Relaxed structures: P-3m1 Pr2O2Se(0001) on F-43m InP(111)B

4 cells of Pr2O2Se(0001) on 4 of InP(111)B, with [1-210] along [10-1]; the film is strained by +3.3% and +3.3% in the plane and −2.8% along its normal. The learned potential PET-MAD placed the film on the substrate, for up to three pairs of terminations. DFT then relaxed up to 6 Å on each side of the interface, with the rest of the substrate held and the rest of the film rigid, and the same atoms of each slab alone.

The interface (28 In, 24 O, 28 P, 24 Pr and 12 Se atoms), relaxed in r2SCAN+rVV10:
116
Lattice="8.3241 0 0 -4.162 7.2089 0 0 0 56" pbc="T T F"
In 4.173 2.575 6.694
In -2.222 5.916 6.693
In 2.248 5.921 6.692
P 0.015 0.289 6.809
P -1.818 3.456 6.808
P 1.844 3.461 6.805
P 0.013 7.205 6.877
In 0.009 0.018 9.397
In -2.058 3.595 9.397
In 2.071 3.595 9.394
In 0.01 7.208 9.487
P 2.083 1.206 10.285
P 6.259 1.204 10.286
P 0.007 4.796 10.285
P 4.169 4.805 10.266
In 2.081 1.202 12.825
In 6.243 1.202 12.825
In 0 4.806 12.825
In 4.162 4.806 12.825
P 0 2.403 13.675
P 4.162 2.403 13.675
P -2.081 6.007 13.675
P 2.081 6.007 13.675
In 0 2.403 16.224
In 4.162 2.403 16.224
In -2.081 6.007 16.224
In 2.081 6.007 16.224
P 0 0 17.073
P 4.162 0 17.073
P -2.081 3.604 17.073
P 2.081 3.604 17.073
In 0 0 19.622
In 4.162 0 19.622
In -2.081 3.604 19.622
In 2.081 3.604 19.622
P 2.081 1.202 20.472
P 6.243 1.202 20.472
P 0 4.806 20.472
P 4.162 4.806 20.472
In 2.081 1.202 23.02
In 6.243 1.202 23.02
In 0 4.806 23.02
In 4.162 4.806 23.02
P 4.163 2.396 23.826
P -2.074 6.01 23.826
P 2.075 6.011 23.821
P 0.001 2.403 24.006
In 1.941 6.089 26.344
In 4.154 2.25 26.35
In -1.952 6.092 26.35
In -0.018 2.414 26.633
P 2.147 3.648 27.315
P 6.154 3.656 27.333
P 4.157 7.131 27.314
P 4.161 0.001 27.508
In 4.141 4.819 28.376
O 2.019 1.239 30.358
O 6.286 1.241 30.355
O -0.012 4.752 30.355
O 4.147 4.816 30.393
Pr 4.151 0.008 30.728
Pr -0.011 0.138 30.856
Pr -1.981 3.548 30.855
Pr 1.958 3.547 30.856
Se 4.153 2.401 32.809
Se -2.083 6.018 32.809
Se 2.064 6.019 32.809
Se -0.01 2.41 32.865
Pr 2.086 1.2 34.813
Pr 6.223 1.2 34.813
Pr -0.007 4.827 34.813
Pr 4.155 4.812 34.797
O 4.153 0.006 35.402
O 8.315 0.006 35.402
O 2.072 3.611 35.402
O 6.234 3.611 35.402
O 2.072 1.208 37.144
O 6.234 1.208 37.144
O -0.009 4.812 37.144
O 4.154 4.812 37.144
Pr 4.154 0.006 37.731
Pr 8.316 0.006 37.731
Pr 2.073 3.611 37.731
Pr 6.235 3.611 37.731
Se -0.008 2.409 39.714
Se 4.154 2.409 39.714
Se -2.089 6.013 39.714
Se 2.073 6.013 39.714
Pr 2.072 1.208 41.696
Pr 6.234 1.208 41.696
Pr -0.009 4.812 41.696
Pr 4.153 4.812 41.696
O 4.153 0.006 42.283
O 8.315 0.006 42.283
O 2.072 3.611 42.283
O 6.234 3.611 42.283
O 2.072 1.208 44.025
O 6.234 1.208 44.025
O -0.009 4.812 44.025
O 4.154 4.812 44.025
Pr 4.154 0.006 44.612
Pr 8.316 0.006 44.612
Pr 2.073 3.611 44.612
Pr 6.235 3.611 44.612
Se -0.011 2.409 46.656
Se 4.151 2.409 46.656
Se -2.092 6.013 46.656
Se 2.07 6.013 46.656
Pr 2.071 1.205 48.699
Pr 6.234 1.205 48.699
Pr -0.009 4.809 48.699
Pr 4.152 4.809 48.699
O 4.154 0.003 49.218
O 8.316 0.003 49.218
O 2.073 3.607 49.218
O 6.235 3.607 49.218

The strained slab of P-3m1 Pr2O2Se(0001) alone (24 O, 24 Pr and 12 Se atoms), relaxed in r2SCAN+rVV10:
60
Lattice="8.3241 0 0 -4.162 7.2089 0 0 0 33.6" pbc="T T F"
O 2.085 1.205 7.384
O 6.248 1.205 7.384
O 0.004 4.809 7.384
O 4.166 4.809 7.384
Pr 0.002 0.004 7.915
Pr 4.165 0.003 7.915
Pr -2.078 3.608 7.915
Pr 2.084 3.608 7.915
Se 0.005 2.407 9.916
Se 4.167 2.407 9.916
Se -2.076 6.011 9.916
Se 2.086 6.011 9.916
Pr 2.087 1.204 11.906
Pr 6.249 1.204 11.906
Pr 0.006 4.809 11.906
Pr 4.168 4.809 11.906
O 0.005 0.004 12.501
O 4.167 0.004 12.501
O -2.076 3.608 12.501
O 2.086 3.608 12.501
O 2.087 1.205 14.243
O 6.249 1.205 14.243
O 0.006 4.81 14.243
O 4.168 4.81 14.243
Pr 0.006 0.004 14.83
Pr 4.168 0.004 14.83
Pr -2.075 3.608 14.83
Pr 2.087 3.608 14.83
Se 0.006 2.406 16.812
Se 4.168 2.406 16.812
Se -2.075 6.011 16.812
Se 2.087 6.011 16.812
Pr 2.087 1.205 18.794
Pr 6.249 1.205 18.794
Pr 0.006 4.81 18.794
Pr 4.168 4.81 18.794
O 0.005 0.004 19.382
O 4.167 0.004 19.382
O -2.076 3.608 19.382
O 2.086 3.608 19.382
O 2.087 1.205 21.124
O 6.249 1.205 21.124
O 0.006 4.81 21.124
O 4.168 4.81 21.124
Pr 0.006 0.004 21.711
Pr 4.168 0.004 21.711
Pr -2.075 3.608 21.711
Pr 2.087 3.608 21.711
Se 0.003 2.406 23.755
Se 4.165 2.406 23.755
Se -2.078 6.011 23.755
Se 2.084 6.011 23.755
Pr 2.086 1.202 25.798
Pr 6.248 1.202 25.798
Pr 0.005 4.806 25.798
Pr 4.167 4.806 25.798
O 0.006 0 26.317
O 4.168 0 26.317
O -2.075 3.605 26.317
O 2.087 3.605 26.317

The interface (28 In, 24 O, 28 P, 24 Pr and 12 Se atoms), relaxed in r2SCAN+rVV10:
116
Lattice="8.3241 0 0 -4.162 7.2089 0 0 0 57.6" pbc="T T F"
P -2.079 6.01 7.052
In -2.077 3.839 8.621
In -3.952 7.098 8.627
In -0.203 7.091 8.628
P 6.247 1.202 9.21
In 2.088 3.614 9.511
P 2.087 1.191 9.801
P -0.014 4.817 9.801
P 4.189 4.822 9.802
In 6.242 1.203 11.99
In 2.081 1.203 12.327
In 0.002 4.806 12.326
In 4.161 4.806 12.328
P 0 2.403 13.087
P 4.162 2.403 13.087
P -2.081 6.007 13.087
P 2.081 6.007 13.087
In 0 2.403 15.635
In 4.162 2.403 15.635
In -2.081 6.007 15.635
In 2.081 6.007 15.635
P 0 0 16.485
P 4.162 0 16.485
P -2.081 3.604 16.485
P 2.081 3.604 16.485
In 0 0 19.034
In 4.162 0 19.034
In -2.081 3.604 19.034
In 2.081 3.604 19.034
P 2.081 1.202 19.883
P 6.243 1.202 19.883
P 0 4.806 19.883
P 4.162 4.806 19.883
In 2.081 1.202 22.432
In 6.243 1.202 22.432
In 0 4.806 22.432
In 4.162 4.806 22.432
P 0 2.403 23.282
P 4.162 2.403 23.282
P -2.081 6.007 23.282
P 2.081 6.007 23.282
In -0.004 2.461 25.818
In -2.043 5.985 25.815
In 2.028 5.979 25.818
In 4.144 2.412 25.89
P 8.318 0.002 26.538
P -2.077 3.614 26.739
P -0.006 7.199 26.74
P 2.056 3.617 26.763
In -4.063 7.156 29.024
In -1.635 3.815 29.288
In 1.557 3.91 29.309
In 0.028 6.707 29.288
P 6.283 1.166 29.842
P 2.182 1.271 29.821
P 4.162 4.691 29.821
O 2.077 1.203 31.529
O 6.222 1.21 31.543
O 4.156 4.804 31.529
Pr 4.143 2.41 32.007
Pr -0.016 2.545 32.034
Pr -1.977 5.943 32.036
Pr 1.945 5.945 32.033
O -0.009 4.808 32.122
Se 8.315 0.002 33.95
Se 4.149 0.093 34.022
Se 2.146 3.563 34.017
Se 6.153 3.562 34.022
Pr 2.067 1.203 35.985
Pr 6.233 1.203 35.985
Pr -0.014 4.81 35.977
Pr 4.15 4.811 35.985
O -0.013 2.406 36.58
O 4.149 2.406 36.58
O -2.094 6.011 36.58
O 2.068 6.011 36.58
O 2.069 1.204 38.322
O 6.231 1.204 38.322
O -0.012 4.809 38.322
O 4.15 4.809 38.322
Pr -0.012 2.406 38.909
Pr 4.15 2.406 38.909
Pr -2.093 6.01 38.909
Pr 2.069 6.01 38.909
Se 4.149 0.002 40.891
Se 8.311 0.002 40.891
Se 2.068 3.607 40.891
Se 6.231 3.607 40.891
Pr 2.069 1.204 42.873
Pr 6.231 1.204 42.873
Pr -0.012 4.809 42.873
Pr 4.15 4.809 42.873
O -0.013 2.406 43.461
O 4.149 2.406 43.461
O -2.094 6.011 43.461
O 2.068 6.011 43.461
O 2.069 1.204 45.203
O 6.231 1.204 45.203
O -0.012 4.809 45.203
O 4.15 4.809 45.203
Pr -0.012 2.406 45.79
Pr 4.15 2.406 45.79
Pr -2.093 6.01 45.79
Pr 2.069 6.01 45.79
Se 4.148 0.005 47.834
Se 8.31 0.005 47.834
Se 2.067 3.61 47.834
Se 6.229 3.61 47.834
Pr 2.065 1.204 49.877
Pr 6.227 1.204 49.877
Pr -0.016 4.808 49.877
Pr 4.146 4.808 49.877
O -0.015 2.404 50.396
O 4.147 2.404 50.396
O -2.096 6.008 50.396
O 2.066 6.008 50.396
